Relaxed point defects in B7AsP6 (P3m1)

Each is one defect in a periodic cell, named by the atoms that it adds and removes. Nearby atoms may have rearranged, and its site needn't be the most stable one. Unless it was free, the lattice is the bulk crystal's, which may come from another functional.

One interstitial H atom (As40B280HP240, charge -1), relaxed in r2SCAN:
561
Lattice="-6.433 -11.1423 0 12.8661 -5.5712 0 1.6083 -8.3568 37.36" pbc="T T T"
B 4.823 -12.072 -0.003
B 1.606 -6.498 -0.004
B 8.043 -6.499 -0.003
As 3.214 -14.855 2.086
As 6.431 -14.857 2.085
As -4.826 -12.072 2.085
As -1.609 -12.071 2.084
As 1.607 -12.07 2.081
As 4.823 -12.072 2.087
As 8.038 -12.072 2.084
As -3.218 -9.285 2.085
As 0 -9.285 2.082
As 3.215 -9.285 2.085
As 6.432 -9.286 2.084
As 9.647 -9.286 2.084
As -1.61 -6.5 2.085
As 1.605 -6.498 2.087
As 4.823 -6.499 2.084
As 8.041 -6.499 2.088
As 11.255 -6.501 2.086
As -0.002 -3.714 2.085
As 3.215 -3.714 2.083
As 6.432 -3.714 2.083
B 4.821 -15.787 2.823
B -3.218 -13.001 2.823
B -0.001 -13 2.823
B 3.213 -12.999 2.825
B 6.43 -13.002 2.825
B -4.827 -10.215 2.823
B -1.609 -10.214 2.822
B 1.607 -10.215 2.823
B 4.823 -10.214 2.824
B 8.039 -10.216 2.824
B -3.22 -7.429 2.823
B -0.002 -7.43 2.824
B 3.215 -7.429 2.824
B 6.431 -7.43 2.823
B 9.647 -7.431 2.826
B -1.611 -4.643 2.823
B 1.607 -4.643 2.825
B 4.823 -4.643 2.823
B 8.039 -4.643 2.825
B -0.002 -1.858 2.823
As 4.822 -15.786 4.893
As -3.219 -13.001 4.893
As -0.001 -12.999 4.892
As 3.215 -13.001 4.893
As 6.431 -13.001 4.893
As -4.826 -10.215 4.892
As -1.61 -10.216 4.892
As 1.608 -10.214 4.892
As 4.823 -10.216 4.893
As 8.039 -10.216 4.893
As -3.217 -7.43 4.892
As -0.002 -7.431 4.893
As 3.216 -7.429 4.892
As 6.431 -7.43 4.892
As 9.647 -7.43 4.894
As -1.609 -4.644 4.893
As 1.606 -4.645 4.894
As 4.824 -4.642 4.892
As 8.039 -4.644 4.894
As -0.002 -1.859 4.893
B -0.001 -14.855 5.645
B 3.215 -14.857 5.646
B 6.432 -14.858 5.645
B -4.826 -12.071 5.645
B -1.61 -12.072 5.645
B 1.608 -12.07 5.645
B 4.823 -12.072 5.646
B 8.04 -12.072 5.645
B -3.217 -9.286 5.645
B -0.001 -9.287 5.645
B 3.217 -9.285 5.646
B 6.432 -9.286 5.646
B 9.649 -9.287 5.645
B -1.609 -6.501 5.646
B 1.607 -6.501 5.646
B 4.825 -6.499 5.645
B 8.039 -6.501 5.646
B 11.256 -6.5 5.645
B -0.001 -3.714 5.646
B 3.215 -3.715 5.645
P 0 -14.856 7.606
P 3.216 -14.857 7.607
P 6.433 -14.857 7.606
P -4.825 -12.071 7.606
P -1.608 -12.071 7.606
P 1.609 -12.071 7.606
P 4.825 -12.071 7.606
P 8.042 -12.071 7.606
P -3.216 -9.285 7.606
P 0.001 -9.286 7.606
P 3.217 -9.285 7.606
P 6.433 -9.286 7.606
P 9.65 -9.286 7.606
P -1.608 -6.5 7.606
P 1.609 -6.5 7.606
P 4.825 -6.5 7.606
P 8.041 -6.5 7.606
P 11.258 -6.5 7.606
P 0 -3.714 7.607
P 3.217 -3.714 7.606
B 1.608 -15.786 8.27
B 4.824 -15.786 8.27
B 8.041 -15.786 8.269
B -3.217 -13 8.269
B 0 -13 8.27
B 3.216 -13 8.27
B 6.433 -13.001 8.269
B 9.649 -13 8.269
B -1.608 -10.215 8.269
B 1.608 -10.215 8.27
B 4.825 -10.215 8.27
B 8.041 -10.215 8.27
B 11.258 -10.215 8.27
B 0 -7.429 8.27
B 3.217 -7.429 8.27
B 6.433 -7.43 8.27
B 9.649 -7.43 8.27
B 12.866 -7.429 8.27
B 1.608 -4.644 8.27
B 4.825 -4.644 8.27
P 6.433 -18.571 10.251
P 1.608 -15.786 10.251
P 4.825 -15.786 10.251
P 8.041 -15.786 10.251
P -3.217 -13 10.251
P 0 -13 10.251
P 3.217 -13 10.251
P 6.433 -13 10.251
P 9.65 -13 10.251
P -1.608 -10.215 10.251
P 1.609 -10.215 10.251
P 4.825 -10.215 10.251
P 8.041 -10.215 10.251
P 11.258 -10.215 10.251
P 0 -7.429 10.251
P 3.217 -7.429 10.251
P 6.433 -7.429 10.251
P 9.649 -7.429 10.251
P 1.608 -4.644 10.251
P 4.825 -4.644 10.251
B 4.825 -17.642 10.915
B 0 -14.856 10.915
B 3.217 -14.857 10.915
B 6.433 -14.857 10.914
B -4.824 -12.071 10.915
B -1.608 -12.071 10.915
B 1.609 -12.071 10.915
B 4.825 -12.071 10.915
B 8.042 -12.071 10.914
B -3.216 -9.285 10.915
B 0.001 -9.285 10.915
B 3.217 -9.285 10.915
B 6.433 -9.285 10.915
B 9.65 -9.285 10.915
B -1.608 -6.5 10.915
B 1.609 -6.5 10.915
B 4.825 -6.5 10.915
B 8.042 -6.5 10.915
B 0.001 -3.714 10.915
B 3.217 -3.714 10.914
P 4.825 -17.642 12.897
P 8.042 -17.642 12.897
P -3.216 -14.857 12.897
P 0 -14.857 12.898
P 3.217 -14.857 12.897
P 6.434 -14.857 12.897
P 9.65 -14.857 12.897
P -1.608 -12.071 12.897
P 1.609 -12.071 12.898
P 4.825 -12.071 12.897
P 8.042 -12.071 12.897
P 11.258 -12.071 12.897
P 0.001 -9.285 12.897
P 3.217 -9.286 12.898
P 6.434 -9.286 12.897
P 9.65 -9.286 12.897
P 12.866 -9.285 12.897
P 1.609 -6.5 12.897
P 4.825 -6.5 12.898
P 8.042 -6.5 12.897
B 6.433 -18.572 13.561
B -1.608 -15.786 13.561
B 1.608 -15.786 13.561
B 4.825 -15.786 13.56
B 8.041 -15.786 13.561
B -3.217 -13 13.56
B 0 -13 13.561
B 3.217 -13.001 13.561
B 6.433 -13.001 13.56
B 9.65 -13.001 13.561
B -1.608 -10.215 13.56
B 1.608 -10.215 13.561
B 4.825 -10.215 13.561
B 8.041 -10.215 13.56
B 11.258 -10.215 13.561
B 0 -7.429 13.561
B 3.217 -7.429 13.561
B 6.433 -7.429 13.561
B 9.649 -7.43 13.56
B 1.608 -4.644 13.561
P 6.433 -18.572 15.543
P -1.608 -15.786 15.543
P 1.608 -15.786 15.544
P 4.825 -15.786 15.543
P 8.041 -15.786 15.543
P -3.217 -13 15.543
P 0 -13 15.543
P 3.217 -13 15.544
P 6.433 -13 15.543
P 9.649 -13 15.543
P -1.608 -10.215 15.543
P 1.608 -10.215 15.543
P 4.825 -10.215 15.544
P 8.041 -10.215 15.543
P 11.258 -10.215 15.543
P 0 -7.429 15.543
P 3.216 -7.429 15.543
P 6.433 -7.429 15.544
P 9.649 -7.429 15.543
P 1.608 -4.643 15.543
B 1.609 -17.642 16.206
B 4.825 -17.642 16.206
B 8.041 -17.642 16.206
B -3.216 -14.856 16.206
B 0 -14.856 16.206
B 3.217 -14.857 16.206
B 6.433 -14.857 16.206
B 9.65 -14.856 16.206
B -1.608 -12.071 16.206
B 1.609 -12.071 16.206
B 4.825 -12.071 16.206
B 8.042 -12.071 16.206
B 11.258 -12.071 16.206
B 0 -9.285 16.206
B 3.217 -9.285 16.206
B 6.433 -9.285 16.206
B 9.65 -9.285 16.206
B 12.866 -9.285 16.206
B 1.608 -6.499 16.206
B 4.825 -6.499 16.206
P 6.433 -20.427 18.189
P 1.608 -17.642 18.189
P 4.825 -17.642 18.189
P 8.041 -17.642 18.189
P -3.217 -14.857 18.189
P 0 -14.856 18.189
P 3.217 -14.857 18.189
P 6.433 -14.857 18.189
P 9.649 -14.856 18.189
P -1.608 -12.071 18.189
P 1.608 -12.071 18.189
P 4.825 -12.071 18.189
P 8.041 -12.071 18.189
P 11.257 -12.071 18.189
P 0 -9.285 18.189
P 3.217 -9.285 18.189
P 6.433 -9.285 18.189
P 9.649 -9.285 18.189
P 1.608 -6.5 18.189
P 4.825 -6.499 18.189
B 3.216 -18.572 18.851
B 6.433 -18.571 18.851
B -1.608 -15.786 18.851
B 1.608 -15.786 18.851
B 4.824 -15.786 18.852
B 8.041 -15.786 18.851
B -3.217 -13 18.851
B 0 -13 18.851
B 3.216 -13 18.851
B 6.432 -13 18.851
B 9.649 -13 18.851
B -1.609 -10.215 18.851
B 1.608 -10.214 18.851
B 4.824 -10.215 18.851
B 8.041 -10.215 18.851
B 11.257 -10.215 18.851
B -0.001 -7.429 18.851
B 3.216 -7.429 18.851
B 6.433 -7.429 18.851
B 1.608 -4.643 18.851
P 3.216 -18.571 20.834
P 6.433 -18.571 20.835
P -4.825 -15.785 20.834
P -1.608 -15.785 20.834
P 1.608 -15.786 20.834
P 4.825 -15.786 20.835
P 8.041 -15.786 20.835
P -3.217 -13 20.834
P 0 -13 20.834
P 3.216 -13 20.834
P 6.432 -13 20.834
P 9.649 -13 20.834
P -1.609 -10.214 20.834
P 1.608 -10.214 20.834
P 4.824 -10.215 20.834
P 8.041 -10.215 20.834
P 11.258 -10.214 20.834
P 0 -7.429 20.834
P 3.216 -7.429 20.834
P 6.433 -7.429 20.834
B 6.433 -20.427 21.497
B 1.609 -17.642 21.497
B 4.825 -17.642 21.497
B 8.042 -17.642 21.497
B -3.216 -14.856 21.497
B 0.001 -14.856 21.496
B 3.217 -14.856 21.497
B 6.433 -14.856 21.497
B 9.65 -14.856 21.497
B -1.608 -12.07 21.497
B 1.609 -12.071 21.497
B 4.825 -12.071 21.497
B 8.041 -12.071 21.497
B 11.258 -12.071 21.497
B 0 -9.285 21.497
B 3.217 -9.285 21.497
B 6.433 -9.285 21.496
B 9.65 -9.285 21.497
B 1.608 -6.499 21.497
B 4.825 -6.499 21.496
P 6.434 -20.427 23.48
P -1.608 -17.642 23.48
P 1.609 -17.642 23.48
P 4.826 -17.642 23.48
P 8.042 -17.642 23.48
P -3.216 -14.857 23.48
P 0.001 -14.857 23.48
P 3.217 -14.856 23.48
P 6.434 -14.856 23.48
P 9.65 -14.856 23.48
P -1.608 -12.071 23.48
P 1.609 -12.071 23.48
P 4.825 -12.071 23.48
P 8.042 -12.071 23.48
P 11.258 -12.071 23.48
P 0 -9.285 23.48
P 3.217 -9.285 23.48
P 6.433 -9.285 23.479
P 9.65 -9.285 23.48
P 1.608 -6.5 23.48
B 0 -18.572 24.142
B 3.217 -18.572 24.142
B 6.433 -18.572 24.143
B -4.825 -15.786 24.142
B -1.608 -15.786 24.142
B 1.609 -15.786 24.142
B 4.825 -15.786 24.143
B 8.041 -15.786 24.143
B -3.216 -13.001 24.142
B 0 -13 24.142
B 3.217 -13 24.142
B 6.433 -13 24.142
B 9.65 -13 24.142
B -1.608 -10.215 24.142
B 1.608 -10.214 24.142
B 4.825 -10.214 24.142
B 8.041 -10.215 24.142
B 11.258 -10.215 24.142
B 0 -7.429 24.142
B 3.217 -7.429 24.142
P 4.825 -21.357 26.124
P 8.041 -21.357 26.125
P 0 -18.572 26.125
P 3.217 -18.571 26.125
P 6.433 -18.571 26.126
P 9.65 -18.571 26.125
P -1.608 -15.786 26.125
P 1.608 -15.785 26.125
P 4.825 -15.786 26.126
P 8.041 -15.786 26.126
P 11.257 -15.785 26.125
P 0 -13 26.125
P 3.217 -13 26.125
P 6.433 -13 26.125
P 9.649 -13 26.125
P 12.866 -13 26.125
P 1.608 -10.214 26.125
P 4.825 -10.215 26.125
P 8.042 -10.215 26.124
P 3.216 -7.429 26.125
B 3.217 -20.428 26.785
B 6.433 -20.429 26.787
B -1.608 -17.642 26.787
B 1.608 -17.642 26.785
B 4.825 -17.642 26.788
B 8.042 -17.642 26.788
B -3.216 -14.857 26.786
B 0 -14.857 26.787
B 3.216 -14.856 26.787
B 6.433 -14.856 26.788
B 9.65 -14.856 26.788
B -1.607 -12.07 26.786
B 1.609 -12.071 26.787
B 4.825 -12.07 26.786
B 8.042 -12.07 26.787
B 11.258 -12.071 26.787
B 0 -9.285 26.787
B 3.217 -9.285 26.786
B 6.434 -9.285 26.787
B 1.608 -6.499 26.787
P 3.216 -20.427 28.768
P 6.433 -20.427 28.77
P -4.825 -17.642 28.77
P -1.607 -17.643 28.77
P 1.608 -17.643 28.767
P 4.826 -17.642 28.772
P 8.041 -17.642 28.771
P -3.216 -14.857 28.769
P 0 -14.857 28.771
P 3.218 -14.856 28.771
P 6.434 -14.857 28.771
P 9.649 -14.857 28.771
P -1.608 -12.073 28.769
P 1.609 -12.072 28.771
P 4.827 -12.07 28.769
P 8.041 -12.07 28.769
P 11.257 -12.07 28.771
P 0 -9.285 28.77
P 3.217 -9.285 28.77
P 6.434 -9.286 28.771
B 4.824 -21.357 29.432
B 8.041 -21.357 29.431
B 0 -18.571 29.432
B 3.212 -18.574 29.428
B 6.433 -18.575 29.434
B 9.653 -18.574 29.43
B -1.609 -15.787 29.432
B 1.608 -15.786 29.431
B 4.823 -15.784 29.434
B 8.044 -15.785 29.435
B 11.258 -15.787 29.431
B 0 -13 29.432
B 3.217 -13 29.432
B 6.434 -12.997 29.43
B 9.649 -13 29.432
B 12.866 -13 29.431
B 1.608 -10.215 29.431
B 4.825 -10.215 29.432
B 8.042 -10.215 29.433
B 3.216 -7.429 29.431
P 4.823 -21.358 31.416
P 8.041 -21.358 31.415
P -3.217 -18.572 31.414
P -0.002 -18.573 31.416
P 3.209 -18.575 31.408
P 6.429 -18.578 31.417
P 9.653 -18.574 31.41
P -1.611 -15.787 31.416
P 1.605 -15.785 31.415
P 4.819 -15.785 31.417
P 8.046 -15.784 31.418
P 11.261 -15.787 31.415
P 0.001 -12.998 31.416
P 3.217 -12.997 31.415
P 6.435 -12.996 31.41
P 9.65 -12.999 31.416
P 12.866 -13 31.415
P 1.609 -10.215 31.414
P 4.823 -10.216 31.416
P 8.044 -10.217 31.418
B 8.043 -23.214 32.076
B 0.001 -20.43 32.076
B 3.215 -20.426 32.074
B 6.432 -20.434 32.077
B 9.649 -20.429 32.075
B -1.609 -17.644 32.075
B 1.606 -17.643 32.073
B 4.826 -17.641 32.076
B 8.035 -17.641 32.075
B 11.259 -17.644 32.075
B -0.003 -14.857 32.075
B 3.211 -14.852 32.076
B 6.432 -14.862 32.075
B 9.656 -14.854 32.076
B 12.868 -14.856 32.075
B 1.61 -12.069 32.076
B 4.827 -12.071 32.075
B 8.04 -12.072 32.075
B 11.258 -12.071 32.076
B 3.217 -9.285 32.076
H 6.421 -16.72 33.274
P 4.875 -17.612 34.034
P 7.993 -17.615 34.035
P 6.434 -14.91 34.036
P 8.046 -23.214 34.059
P 0.002 -20.432 34.058
P 3.219 -20.419 34.059
P 6.431 -20.433 34.062
P 9.645 -20.419 34.059
P -1.605 -17.641 34.058
P 1.615 -17.642 34.057
P 11.248 -17.647 34.06
P -0.006 -14.857 34.058
P 3.212 -14.852 34.061
P 9.656 -14.855 34.061
P 12.868 -14.856 34.059
P 1.609 -12.07 34.059
P 4.835 -12.08 34.059
P 8.037 -12.077 34.06
P 11.257 -12.071 34.059
P 3.219 -9.286 34.058
B 1.613 -21.359 34.715
B 4.824 -21.359 34.717
B 8.041 -21.359 34.718
B -3.213 -18.573 34.717
B 0.004 -18.572 34.716
B 3.228 -18.564 34.712
B 6.431 -18.592 34.735
B 9.633 -18.563 34.715
B -1.617 -15.784 34.717
B 1.603 -15.783 34.717
B 4.808 -15.774 34.735
B 8.059 -15.776 34.733
B 11.262 -15.788 34.718
B -0.004 -12.998 34.717
B 3.216 -12.996 34.718
B 6.438 -13.017 34.715
B 9.652 -13 34.718
B 12.868 -12.999 34.718
B 1.609 -10.214 34.718
B 4.824 -10.22 34.716
P 6.433 -24.142 36.705
P 1.609 -21.359 36.702
P 4.823 -21.357 36.704
P 8.04 -21.356 36.705
P -3.217 -18.572 36.704
P 0 -18.572 36.702
P 3.218 -18.569 36.693
P 6.431 -18.577 36.708
P 9.645 -18.57 36.696
P -1.612 -15.784 36.704
P 1.607 -15.785 36.704
P 4.819 -15.782 36.709
P 8.047 -15.783 36.708
P 11.257 -15.787 36.705
P -0.002 -13 36.704
P 3.217 -13 36.704
P 6.434 -13.004 36.695
P 9.649 -13.001 36.705
P 1.608 -10.215 36.705
P 4.825 -10.217 36.702
B 0 -20.429 37.349
B 3.215 -20.423 37.348
B 1.61 -17.643 37.348
B 4.829 -12.073 37.35
B 8.039 -12.073 37.35
B 4.824 -23.213 37.351
B 8.042 -23.212 37.351
B 9.648 -20.424 37.351
B -1.608 -17.641 37.35
B 4.824 -17.641 37.352
B 8.039 -17.641 37.352
B 11.253 -17.645 37.351
B -0.002 -14.856 37.351
B 6.434 -14.857 37.352
B 12.866 -14.857 37.351
B 1.608 -12.072 37.351
B 3.217 -9.286 37.35
